Relaxed structures from a DFT study of interstitial H in amorphous In-Ga-Zn oxide (In:Ga:Zn = 2:3:1)

They can include metastable forms and reference structures, such as a clean host or a free molecule. Learned potentials proposed many of the starting structures, and made any amorphous part.

A periodic cell (Ga36HIn24O102Zn12, charge +1), relaxed in r2SCAN:
175
Lattice="12.9229 0 0 0 12.9229 0 0 0 12.9229" pbc="T T T"
O 7.432 8.418 0.123
O 3.536 2.382 0.166
Ga 2.83 4.122 0.265
O 1.111 4.678 0.422
Zn 6.26 4.493 0.464
O 1.726 7.822 0.572
Zn 1.229 11.412 0.591
O 8.596 2.729 0.698
Ga 9.539 4.28 0.893
O 8.064 5.521 0.884
O 6.26 1.125 1.047
Ga 12.186 8.834 0.977
Zn 10.335 11.516 0.952
O 0.963 0.385 1.075
O 11.479 2.43 1.11
Ga 2.909 9.123 1.138
O 5.659 11.014 1.092
O 3.614 12.643 1.137
O 4.53 8.388 1.19
O 10.465 9.582 1.173
Ga 2.583 1.202 1.342
Ga 7.052 12.313 1.263
Zn 4.773 6.581 1.525
Ga 12.21 0.818 1.623
O 8.846 12.843 1.57
O 3.583 5.111 1.66
In 1.086 6.221 1.823
In 6.383 9.146 1.804
O 0.154 10.252 1.822
Ga 7.281 2.37 1.916
O 12.157 7.26 1.914
O 6.055 3.728 2.168
O 2.517 2.542 2.612
O 8.144 10.011 2.597
O 2.873 10.267 2.594
O 11.303 12.367 2.57
O 9.875 4.428 2.742
Zn 7.862 6.099 2.765
O 6.301 7.213 2.757
Ga 9.663 9.059 2.811
Zn 11.414 3.106 2.913
O 12.811 4.639 2.888
In 4.469 11.608 2.87
In 4.155 3.71 3.205
O 6.527 12.411 3.167
In 11.174 6.09 3.314
O 0.045 1.829 3.354
O 9.394 7.265 3.359
In 9.535 0.302 3.513
O 1.966 7.152 3.532
Ga 12.32 10.808 3.464
O 7.913 1.94 3.607
Ga 1.075 3.399 3.647
O 5.678 9.892 3.873
Zn 2.318 9.131 3.978
O 10.864 9.777 4.055
O 4.21 0.317 4.248
Zn 7.369 10.852 4.183
O 10.496 1.952 4.45
In 6.167 1.047 4.535
O 2.477 4.319 4.495
O 4.705 5.839 4.451
O 7.539 5.187 4.583
In 5.468 7.94 4.596
In 8.962 3.458 4.684
O 5.384 3.01 4.794
Ga 2.903 6.155 4.754
O 0.628 9.661 4.807
O 12.655 12.092 4.761
O 12.218 6.347 5.044
O 8.731 12.018 4.965
In 12.472 1.255 5.309
Ga 5.917 4.682 5.349
O 3.569 8.381 5.339
O 10.07 5.072 5.439
O 0.07 3.449 5.542
In 8.659 6.693 5.661
O 8.651 8.77 5.661
In 0.493 7.749 5.845
Ga 0.941 11.327 5.916
In 3.251 0.48 6.009
O 2.766 11.108 5.963
Ga 11.796 4.862 6.18
In 10.514 9.604 6.163
O 2.099 6.192 6.406
O 6.515 7.531 6.387
O 1.234 0.462 6.458
O 6.758 0.491 6.469
O 8.117 3.202 6.657
In 1.655 4.077 6.836
Ga 3.277 9.505 6.809
Ga 8.424 12.186 6.781
O 3.131 2.536 6.893
O 7.054 10.833 7.014
O 5.499 4.956 7.088
O 11.946 8.476 7.143
O 11.583 0.918 7.237
H 10.61 0.984 7.246
Ga 7.494 9.011 7.26
O 9.995 11.271 7.297
O 1.714 8.623 7.437
O 10.925 3.71 7.536
O 12.843 5.586 7.54
O 0.001 11.005 7.496
Ga 7.33 1.81 7.644
O 8.638 6.013 7.7
O 4.161 0.009 7.804
Ga 9.184 4.249 7.787
Ga 5.572 11.7 7.795
O 8.848 0.76 8.019
Ga 5.699 6.579 7.986
O 4.587 10.11 7.972
Ga 2.371 6.774 8.245
O 4.076 7.476 8.196
O 9.101 8.98 8.237
Zn 1.892 1.277 8.275
In 4.413 3.541 8.308
Ga 12.189 12.447 8.336
O 0.768 2.86 8.494
Ga 0.144 9.373 8.453
O 2.676 4.849 8.671
O 6.267 2.655 8.851
O 6.673 7.988 8.918
Ga 11.93 3.097 8.954
Ga 9.875 10.567 9.093
Ga 12.469 6.069 9.247
O 6.188 12.693 9.235
O 0.756 0.038 9.365
In 8.758 7.281 9.417
O 3.397 2.066 9.629
O 9.05 3.821 9.589
O 1.039 7.094 9.616
O 11.495 9.64 9.564
O 10.866 12.22 9.612
Ga 4.418 0.465 9.729
Ga 9.743 0.789 9.682
O 5.474 5.379 9.65
In 4.804 8.923 9.7
O 1.426 9.789 9.822
O 10.887 6.763 9.952
O 8.346 11.13 9.987
O 11.204 1.848 10.073
O 12.277 4.483 10.175
In 1.816 3.552 10.288
In 7.088 4.052 10.265
Ga 1.61 11.536 10.345
O 3.356 12.034 10.484
Zn 10.26 4.899 10.802
Ga 7.254 12.584 10.773
O 3.63 7.651 10.921
Ga 11.097 8.433 10.889
O 8.51 1.041 10.992
O 8.134 5.905 10.96
Ga 4.43 5.999 11.085
O 9.286 8.561 11.085
O 5.655 10.159 11.09
In 12.54 0.677 11.351
In 1.632 8.352 11.397
O 5.379 0.388 11.473
O 3.195 4.693 11.47
In 7.721 9.873 11.589
O 0.699 2.451 11.664
O 0.505 11.793 11.755
O 6.107 3.301 11.915
O 12.452 8.496 12.089
In 4.389 11.44 12.302
O 7.643 11.785 12.445
O 5.653 6.141 12.542
Ga 7.505 6.733 12.465
Ga 5.24 1.823 12.573
O 10.784 4.71 12.609
O 2.626 10.207 12.578
O 11.095 0.114 12.833
Zn 9.399 1.111 12.827
Zn 12.472 3.656 12.77

A periodic cell (Ga36HIn24O102Zn12, charge +1), relaxed in HSE06:
175
Lattice="12.9229 0 0 0 12.9229 0 0 0 12.9229" pbc="T T T"
O 7.415 8.416 0.121
O 3.539 2.38 0.153
Ga 2.843 4.124 0.272
Zn 6.291 4.478 0.449
O 1.13 4.691 0.435
O 1.729 7.835 0.554
Zn 1.246 11.433 0.596
O 8.614 2.736 0.732
Ga 9.546 4.293 0.92
O 8.066 5.528 0.897
O 6.275 1.131 1.022
Ga 12.188 8.848 0.974
Zn 10.335 11.543 0.952
O 0.969 0.406 1.09
O 11.513 2.461 1.121
Ga 2.919 9.127 1.124
O 5.652 11.017 1.092
O 3.609 12.641 1.149
O 4.534 8.388 1.175
O 10.476 9.608 1.178
Ga 2.594 1.21 1.343
Ga 7.04 12.318 1.253
Zn 4.786 6.586 1.522
Ga 12.21 0.838 1.605
O 8.837 12.845 1.571
O 3.614 5.102 1.653
In 1.092 6.239 1.812
In 6.372 9.148 1.799
O 0.148 10.271 1.82
Ga 7.28 2.363 1.922
O 12.175 7.276 1.912
O 6.045 3.708 2.146
O 2.537 2.555 2.601
O 8.133 9.995 2.589
O 2.885 10.244 2.599
O 11.298 12.405 2.572
O 9.902 4.452 2.76
Zn 7.877 6.144 2.775
O 6.296 7.231 2.773
Ga 9.665 9.07 2.802
Zn 11.441 3.126 2.924
O 12.836 4.664 2.905
In 4.461 11.606 2.865
In 4.164 3.717 3.197
O 6.505 12.435 3.151
In 11.198 6.112 3.312
O 9.428 7.28 3.334
O 0.07 1.852 3.376
Ga 12.295 10.844 3.435
In 9.522 0.326 3.508
O 2.001 7.134 3.501
O 7.906 1.951 3.615
Ga 1.097 3.414 3.644
O 5.671 9.895 3.862
Zn 2.298 9.106 3.974
O 10.855 9.812 4.047
Zn 7.356 10.877 4.143
O 4.216 0.282 4.282
O 10.5 1.959 4.429
In 6.153 1.054 4.537
O 2.497 4.315 4.494
O 4.707 5.856 4.464
O 7.55 5.196 4.589
In 5.46 7.956 4.603
In 8.977 3.464 4.683
O 12.708 12.09 4.728
O 5.392 3.024 4.775
Ga 2.902 6.152 4.755
O 0.623 9.615 4.838
O 8.719 12.033 4.942
O 12.2 6.357 5.058
In 12.494 1.253 5.3
Ga 5.918 4.696 5.337
O 3.565 8.38 5.35
O 10.066 5.063 5.477
O 0.078 3.463 5.564
In 8.662 6.664 5.699
O 8.676 8.72 5.683
In 0.473 7.731 5.896
Ga 0.923 11.272 5.904
In 3.236 0.423 6.022
O 2.742 11.086 6.003
In 10.508 9.604 6.138
Ga 11.802 4.863 6.197
O 6.788 0.512 6.446
O 2.088 6.183 6.405
O 6.503 7.54 6.386
O 1.231 0.469 6.46
O 8.151 3.205 6.653
In 1.662 4.067 6.84
Ga 3.256 9.476 6.831
Ga 8.398 12.185 6.758
O 3.123 2.518 6.887
O 7.031 10.822 7.006
O 5.512 4.95 7.082
O 11.924 8.502 7.145
O 11.572 0.887 7.191
H 10.605 0.961 7.214
Ga 7.492 9.001 7.255
O 9.947 11.241 7.269
O 1.693 8.604 7.471
O 12.909 11.012 7.491
Ga 7.353 1.821 7.623
O 10.939 3.714 7.556
O 12.834 5.618 7.555
O 8.639 6.007 7.724
Ga 9.201 4.249 7.796
Ga 5.558 11.654 7.825
O 4.185 12.913 7.794
O 8.845 0.75 8.014
Ga 5.684 6.573 7.983
O 4.559 10.083 8.002
O 4.061 7.456 8.203
Zn 1.869 1.286 8.255
In 4.423 3.512 8.261
Ga 2.363 6.747 8.257
O 9.065 8.974 8.262
Ga 12.195 12.463 8.33
O 0.774 2.884 8.522
Ga 0.113 9.395 8.458
O 2.7 4.82 8.654
O 6.271 2.659 8.818
O 6.656 7.97 8.918
Ga 11.934 3.111 8.98
Ga 9.856 10.564 9.073
O 6.176 12.66 9.25
Ga 12.457 6.069 9.269
O 0.755 0.035 9.363
In 8.745 7.283 9.429
O 3.417 2.052 9.611
O 9.028 3.821 9.591
O 11.468 9.64 9.565
O 10.854 12.207 9.57
Ga 4.415 0.442 9.725
Ga 9.745 0.772 9.668
O 5.477 5.38 9.651
O 1.058 7.041 9.653
In 4.812 8.895 9.711
O 1.379 9.787 9.845
O 11.22 1.812 10.045
O 10.879 6.787 9.955
O 8.35 11.122 10.003
In 7.073 4.057 10.241
O 12.203 4.496 10.187
In 1.888 3.512 10.283
Ga 1.604 11.534 10.353
O 3.35 12.021 10.481
Zn 10.232 4.919 10.816
Ga 7.261 12.569 10.769
O 3.632 7.642 10.924
Ga 11.078 8.443 10.896
O 8.523 1.016 10.987
O 8.129 5.908 10.964
Ga 4.438 5.992 11.087
O 9.269 8.554 11.101
O 5.651 10.14 11.092
In 12.556 0.703 11.351
In 1.622 8.333 11.389
O 5.364 0.382 11.472
O 3.207 4.683 11.473
O 0.699 2.479 11.636
In 7.71 9.867 11.593
O 0.517 11.835 11.762
O 6.133 3.288 11.899
O 12.439 8.506 12.089
In 4.394 11.435 12.295
O 7.629 11.774 12.443
O 5.661 6.128 12.541
Ga 7.506 6.731 12.472
Ga 5.245 1.825 12.559
O 10.77 4.721 12.623
O 2.634 10.225 12.581
O 11.109 0.15 12.836
Zn 9.39 1.122 12.822
Zn 12.48 3.694 12.759

A periodic cell (Ga36HIn24O102Zn12, charge -1), relaxed in r2SCAN:
175
Lattice="12.9229 0 0 0 12.9229 0 0 0 12.9229" pbc="T T T"
Zn 12.573 3.485 0.036
O 3.574 2.307 0.089
O 7.457 8.449 0.089
Ga 2.88 4.037 0.176
O 1.182 4.617 0.419
O 1.718 7.762 0.515
Zn 5.887 4.641 0.593
Zn 1.179 11.339 0.626
O 8.701 2.692 0.667
Ga 9.464 4.361 0.725
O 8.059 5.599 0.799
Ga 12.127 8.804 0.96
Zn 10.454 11.602 0.98
O 6.375 1.156 1.05
O 5.737 10.959 1.055
O 1.143 0.28 1.181
O 11.742 2.131 1.183
O 4.477 8.351 1.161
Ga 2.836 9.085 1.189
O 10.451 9.607 1.208
O 3.812 12.675 1.169
Ga 7.111 12.295 1.298
Ga 2.721 1.177 1.363
O 3.952 4.879 1.439
O 8.904 12.77 1.739
In 1.014 6.178 1.776
O 12.089 7.176 1.827
In 6.346 9.079 1.769
O 0.195 10.118 1.815
Ga 7.39 2.423 1.909
Zn 4.323 6.68 1.983
Ga 12.585 0.766 2.085
O 6.244 3.804 2.259
O 2.566 2.564 2.567
O 9.832 4.509 2.572
O 2.881 10.274 2.611
O 11.474 12.303 2.571
Zn 11.322 3.137 2.745
Zn 7.804 6.03 2.715
O 8.073 9.96 2.661
O 12.79 4.523 2.8
O 6.255 7.191 2.777
Ga 9.641 9.098 2.829
In 4.484 11.593 2.894
O 2.525 6.863 3.072
O 6.478 12.348 3.104
In 4.227 3.674 3.22
In 11.1 6.081 3.302
O 9.348 7.301 3.383
O 0.248 1.71 3.59
O 7.984 1.937 3.604
Ga 12.521 10.563 3.57
In 9.715 0.267 3.664
Ga 1.064 3.387 3.701
O 5.612 9.867 3.908
O 10.811 9.886 4.082
Zn 2.421 9.432 4.228
Zn 7.303 10.842 4.202
O 4.282 0.298 4.299
O 10.566 2.221 4.293
O 4.75 5.72 4.44
In 6.342 0.935 4.52
O 2.49 4.302 4.473
O 0.559 9.163 4.516
O 7.537 5.199 4.605
In 5.501 7.907 4.604
O 0.216 11.945 4.629
In 8.958 3.512 4.67
Ga 2.954 6.177 4.736
O 5.434 2.923 4.791
O 12.42 6.222 4.849
O 8.253 12.364 5.054
H 10.827 12.831 5.164
O 10.11 5.194 5.299
O 3.553 8.159 5.303
In 12.342 1.146 5.403
Ga 5.939 4.594 5.399
O 0.09 3.459 5.574
In 8.626 6.749 5.632
O 8.587 8.85 5.665
O 2.795 10.679 5.847
In 0.406 7.644 5.954
In 3.634 1.016 6.065
Ga 11.814 4.88 6.096
Ga 1.289 11.657 6.062
In 10.474 9.612 6.154
O 1.538 0.576 6.395
O 2.106 6.175 6.372
O 6.509 7.583 6.404
O 6.121 0.673 6.599
O 8.048 3.193 6.641
In 1.721 4.09 6.775
O 3.413 2.881 6.855
Ga 3.343 9.211 6.909
Ga 8.454 12.155 6.866
O 5.554 5.003 7.116
O 11.924 8.597 7.147
O 7.006 10.912 7.073
Ga 7.454 9.077 7.309
O 10.02 11.287 7.281
O 11.777 1.123 7.427
O 10.89 3.791 7.431
O 12.739 5.819 7.433
O 1.657 8.545 7.506
O 0.126 11.15 7.468
Ga 7.128 1.846 7.649
O 8.671 6.028 7.658
Ga 5.424 11.819 7.724
Ga 9.136 4.24 7.78
O 3.812 12.877 7.9
O 8.585 0.726 7.998
Ga 5.687 6.637 7.973
O 4.58 10.135 7.971
O 4.025 7.556 8.091
O 9.091 9.009 8.231
Zn 1.934 1.1 8.346
Ga 2.311 6.778 8.296
Ga 12.148 12.505 8.341
O 0.897 2.786 8.351
Ga 0.156 9.499 8.414
Ga 11.982 2.732 8.5
In 4.41 3.712 8.507
O 2.586 4.914 8.679
O 6.652 8.034 8.91
O 6.237 2.747 8.95
Ga 9.841 10.597 9.125
Ga 12.409 6.046 9.213
O 6.022 12.729 9.215
In 8.851 7.263 9.419
O 0.68 0.041 9.478
O 11.528 9.785 9.539
O 10.766 12.311 9.55
Ga 9.636 0.865 9.586
O 3.341 2.1 9.635
O 8.982 3.768 9.552
O 5.383 5.431 9.627
O 1.006 7.031 9.693
In 4.851 9.001 9.721
Ga 4.315 0.489 9.804
O 1.406 9.833 9.836
O 12.384 4.341 9.899
O 10.938 6.885 9.893
O 8.264 11.177 9.938
O 11.076 2 10.008
In 1.613 3.596 10.232
In 7.076 4.126 10.354
Ga 1.536 11.557 10.46
O 3.276 12.081 10.624
Zn 10.58 3.945 10.688
Ga 7.165 12.623 10.714
O 3.595 7.705 10.81
Ga 11.146 8.505 10.819
O 8.361 1.133 10.86
O 8.011 5.998 10.869
O 9.337 8.715 11.001
Ga 4.355 6.046 11.085
O 5.689 10.227 11.118
In 12.383 0.665 11.427
O 3.139 4.685 11.387
In 1.605 8.351 11.379
O 5.387 0.397 11.489
O 0.643 2.383 11.647
In 7.777 9.965 11.638
O 0.397 11.783 11.847
O 6.098 3.393 12.02
O 12.441 8.548 12.076
O 5.605 6.211 12.435
Ga 7.393 6.759 12.403
In 4.391 11.432 12.363
O 7.707 11.917 12.435
O 10.849 4.423 12.501
O 10.756 12.875 12.474
Ga 5.336 1.831 12.592
O 2.609 10.201 12.624
Zn 9.21 0.994 12.756

A periodic cell (Ga36HIn24O102Zn12, charge -1), relaxed in HSE06:
175
Lattice="12.9229 0 0 0 12.9229 0 0 0 12.9229" pbc="T T T"
O 3.578 2.307 0.081
Zn 12.589 3.515 0.051
O 7.416 8.429 0.087
Ga 2.882 4.035 0.181
O 1.201 4.648 0.433
O 1.711 7.793 0.492
Zn 5.895 4.613 0.581
O 8.72 2.702 0.707
Zn 1.212 11.36 0.652
Ga 9.451 4.379 0.75
O 8.035 5.597 0.81
Ga 12.116 8.801 0.913
O 6.379 1.146 1.03
Zn 10.486 11.648 0.987
O 5.727 10.968 1.078
O 11.849 2.157 1.239
O 4.476 8.339 1.151
Ga 2.852 9.097 1.163
O 10.46 9.633 1.172
O 3.827 12.684 1.153
O 1.167 0.278 1.267
Ga 7.107 12.294 1.3
Ga 2.738 1.183 1.359
O 3.97 4.876 1.422
O 8.879 12.8 1.71
In 1.018 6.214 1.763
O 12.091 7.184 1.806
In 6.329 9.077 1.759
O 0.188 10.101 1.771
Ga 7.389 2.398 1.91
Zn 4.321 6.679 1.998
Ga 12.632 0.782 2.193
O 6.213 3.75 2.248
O 2.585 2.587 2.549
O 9.853 4.544 2.584
O 8.07 9.937 2.615
O 2.908 10.262 2.609
O 11.413 12.408 2.581
Zn 11.327 3.179 2.743
Zn 7.826 6.114 2.714
O 12.815 4.548 2.814
O 6.238 7.215 2.802
Ga 9.652 9.107 2.779
In 4.498 11.594 2.868
O 2.538 6.819 3.055
O 6.477 12.383 3.134
In 4.226 3.709 3.215
In 11.111 6.117 3.297
O 9.368 7.317 3.339
In 9.737 0.292 3.635
O 7.968 1.945 3.622
Ga 12.629 10.356 3.57
O 0.304 1.72 3.694
Ga 1.094 3.397 3.656
O 5.617 9.88 3.898
O 10.866 9.82 4.034
Zn 7.327 10.842 4.157
O 4.268 0.299 4.298
O 10.534 2.247 4.274
Zn 2.471 9.456 4.257
O 4.729 5.716 4.422
O 0.639 8.951 4.418
In 6.278 1.005 4.495
O 2.482 4.29 4.492
O 0.365 11.775 4.471
O 7.529 5.226 4.598
In 5.502 7.938 4.615
In 8.939 3.542 4.655
Ga 2.94 6.187 4.74
O 5.415 2.95 4.8
O 12.364 6.22 4.874
O 8.536 12.134 4.968
H 11.053 12.896 5.222
O 10.077 5.194 5.337
O 3.564 8.141 5.326
Ga 5.932 4.628 5.38
In 12.258 1.339 5.492
O 0.046 3.493 5.629
In 8.63 6.734 5.67
O 8.599 8.801 5.682
O 2.73 10.633 5.917
In 3.463 0.962 5.991
In 0.349 7.631 5.986
Ga 1.213 11.63 6.039
Ga 11.786 4.914 6.137
In 10.412 9.739 6.082
O 1.459 0.537 6.439
O 2.066 6.16 6.362
O 6.488 7.577 6.405
O 6.619 0.579 6.497
O 8.101 3.256 6.638
O 3.359 2.811 6.832
In 1.723 4.08 6.755
Ga 8.313 12.26 6.801
Ga 3.29 9.159 6.956
O 6.95 10.863 7.021
O 5.519 4.999 7.095
O 11.879 8.72 7.053
Ga 7.449 9.055 7.299
O 9.87 11.307 7.278
O 11.777 1.206 7.524
O 10.904 3.847 7.496
O 12.691 5.906 7.456
O 1.592 8.512 7.543
O 0.065 11.189 7.465
Ga 7.262 1.893 7.643
O 8.651 6.047 7.687
O 3.987 12.893 7.748
Ga 9.153 4.282 7.804
Ga 5.419 11.687 7.762
O 8.677 0.769 8.046
Ga 5.642 6.625 7.967
O 4.505 10.079 8.047
O 3.974 7.519 8.091
Ga 2.272 6.742 8.294
O 9.022 9.001 8.281
Zn 1.909 1.157 8.375
O 0.89 2.837 8.379
In 4.407 3.664 8.448
Ga 0.083 9.536 8.395
Ga 12.161 12.562 8.37
Ga 11.976 2.789 8.587
O 2.599 4.882 8.65
O 6.245 2.735 8.889
O 6.597 7.996 8.915
Ga 9.803 10.627 9.071
Ga 12.385 6.059 9.241
O 6.041 12.656 9.21
In 8.814 7.266 9.443
O 0.705 0.05 9.489
O 11.46 9.766 9.517
Ga 9.672 0.858 9.63
O 3.367 2.046 9.574
O 8.958 3.772 9.562
O 5.352 5.385 9.609
O 10.782 12.302 9.55
O 1.024 6.956 9.739
Ga 4.356 0.459 9.753
In 4.853 8.958 9.765
O 1.326 9.837 9.847
O 12.364 4.357 9.926
O 10.91 6.887 9.895
O 8.274 11.159 9.976
O 11.083 2.015 10.085
In 1.607 3.644 10.233
In 7.044 4.119 10.329
Ga 1.551 11.557 10.46
O 3.311 12.039 10.543
Zn 10.541 3.955 10.725
Ga 7.185 12.599 10.715
O 3.582 7.681 10.816
Ga 11.099 8.509 10.813
O 8.372 1.104 10.888
O 7.977 5.98 10.865
Ga 4.344 6.019 11.07
O 9.3 8.645 11.065
O 5.689 10.193 11.14
O 3.125 4.665 11.383
In 1.582 8.334 11.356
O 5.381 0.392 11.463
In 12.418 0.704 11.474
O 0.67 2.422 11.647
In 7.778 9.946 11.653
O 0.467 11.855 11.871
O 6.111 3.367 12.002
O 12.422 8.537 12.04
In 4.411 11.439 12.339
O 5.594 6.179 12.411
Ga 7.372 6.745 12.397
O 7.67 11.882 12.438
O 10.838 4.428 12.531
O 10.784 12.915 12.473
Ga 5.335 1.816 12.576
O 2.637 10.232 12.62
Zn 9.204 0.992 12.769

A periodic cell (Ga36HIn24O102Zn12, charge +1), relaxed in r2SCAN:
175
Lattice="12.9229 0 0 0 12.9229 0 0 0 12.9229" pbc="T T T"
O 7.405 8.444 0.112
O 3.615 2.421 0.227
Ga 2.799 4.125 0.253
Zn 9.756 1.381 0.361
Zn 6.204 4.525 0.471
O 1.095 4.721 0.494
O 1.708 7.84 0.588
Zn 1.374 11.427 0.702
O 8.593 2.829 0.763
Zn 10.347 11.587 0.818
Ga 9.464 4.435 0.891
O 8.016 5.609 0.888
Ga 12.223 8.867 0.974
O 0.985 0.463 1.061
O 6.279 1.152 1.057
Ga 2.91 9.12 1.139
O 10.504 9.652 1.112
O 5.673 11.055 1.082
O 3.55 12.61 1.134
O 11.508 2.159 1.215
O 4.531 8.401 1.177
Ga 7.098 12.347 1.229
Ga 2.65 1.246 1.348
Zn 4.748 6.6 1.541
O 8.907 12.89 1.595
O 3.574 5.119 1.651
In 6.37 9.169 1.786
In 1.078 6.259 1.865
O 12.144 7.282 1.919
O 0.199 10.26 1.863
Ga 7.262 2.409 1.951
Ga 12.494 0.826 2.108
O 6.053 3.775 2.183
O 8.141 10.052 2.531
O 11.352 12.349 2.5
O 2.477 2.568 2.627
O 2.877 10.286 2.586
O 9.867 4.468 2.724
Ga 9.661 9.093 2.715
Zn 7.831 6.162 2.789
O 6.27 7.253 2.776
Zn 11.354 3.128 2.926
O 12.747 4.572 2.893
In 4.484 11.625 2.858
O 6.542 12.44 3.143
In 4.134 3.736 3.196
In 11.144 6.129 3.334
O 9.384 7.313 3.285
In 9.576 0.29 3.538
O 1.977 7.191 3.533
Ga 12.337 10.779 3.514
O 0.113 1.797 3.589
O 7.925 1.954 3.625
Ga 1.057 3.436 3.729
O 5.671 9.918 3.858
Zn 2.289 9.193 3.998
O 10.837 9.778 4.001
Zn 7.362 10.86 4.13
O 4.199 0.331 4.233
O 10.51 1.981 4.443
In 6.159 1.057 4.53
O 2.474 4.361 4.505
O 4.699 5.867 4.452
O 7.528 5.192 4.593
In 5.456 7.979 4.617
In 8.953 3.487 4.704
O 5.376 3.025 4.767
Ga 2.908 6.204 4.768
O 0.594 9.711 4.825
O 12.539 12.133 4.82
O 8.727 11.989 4.927
O 12.283 6.36 4.999
Ga 5.887 4.696 5.348
O 3.548 8.42 5.345
O 10.094 5.126 5.394
In 12.374 1.324 5.573
O 0.074 3.499 5.587
In 8.619 6.685 5.704
O 8.626 8.75 5.665
In 0.493 7.759 5.897
O 2.72 11.133 5.945
In 3.248 0.522 6.003
Ga 0.893 11.415 5.964
In 10.494 9.597 6.089
Ga 11.812 4.931 6.194
O 2.125 6.217 6.419
O 6.497 7.518 6.395
O 1.236 0.478 6.496
O 6.684 0.47 6.471
O 8.175 3.174 6.679
Ga 8.405 12.101 6.733
In 1.701 4.087 6.844
Ga 3.236 9.549 6.815
O 3.182 2.559 6.887
O 7.023 10.803 7.007
O 5.494 4.941 7.092
O 11.936 8.554 7.112
Ga 7.478 8.985 7.292
O 9.968 11.208 7.254
O 11.572 1.145 7.532
O 12.855 5.732 7.506
O 1.694 8.652 7.474
Ga 7.338 1.779 7.63
O 10.963 3.813 7.559
O 0.008 11.107 7.579
H 9.782 0.95 7.706
O 8.618 5.984 7.714
Ga 9.207 4.24 7.828
Ga 5.544 11.713 7.772
O 4.103 12.92 7.817
O 8.847 0.66 7.874
Ga 5.682 6.552 8.007
O 4.563 10.116 7.968
O 4.07 7.466 8.207
Zn 1.972 1.259 8.347
Ga 2.36 6.787 8.27
O 9.071 8.932 8.269
In 4.428 3.543 8.37
Ga 12.222 12.585 8.43
O 0.81 2.829 8.457
Ga 0.104 9.44 8.463
O 2.665 4.86 8.671
O 6.309 2.649 8.841
Ga 11.907 2.769 8.787
O 6.656 7.955 8.93
Ga 9.885 10.54 9.052
Ga 12.479 6.008 9.249
O 6.173 12.68 9.216
O 0.811 0.079 9.498
In 8.765 7.223 9.451
O 9.109 3.835 9.62
O 11.465 9.554 9.564
O 10.884 12.12 9.592
Ga 4.42 0.457 9.741
O 3.42 2.069 9.657
O 5.446 5.318 9.654
O 1.052 7.036 9.665
In 4.803 8.917 9.693
O 1.382 9.795 9.861
O 10.902 6.664 10.005
O 8.388 11.13 10.001
O 12.377 4.359 10.086
O 11.375 1.812 10.296
In 1.682 3.665 10.259
In 7.14 4 10.281
Ga 1.61 11.519 10.418
O 3.363 12.02 10.505
Ga 10.055 0.507 10.554
Ga 7.289 12.622 10.729
O 8.409 1.145 10.834
Zn 10.454 4.696 10.768
O 3.626 7.648 10.918
Ga 11.091 8.366 10.906
O 8.042 5.894 10.96
Ga 4.404 5.981 11.072
O 9.282 8.494 11.123
O 5.679 10.141 11.074
In 1.625 8.325 11.397
O 5.389 0.385 11.476
O 3.132 4.713 11.466
In 12.81 0.77 11.588
In 7.75 9.884 11.577
O 0.885 2.55 11.86
O 6.116 3.327 11.927
O 0.553 11.794 11.885
O 12.455 8.473 12.095
O 10.783 0.063 12.32
In 4.43 11.417 12.279
Ga 7.433 6.771 12.427
O 7.673 11.803 12.43
O 5.598 6.158 12.548
Ga 5.286 1.831 12.556
O 10.806 4.563 12.637
O 2.666 10.195 12.57
Zn 12.505 3.629 12.915
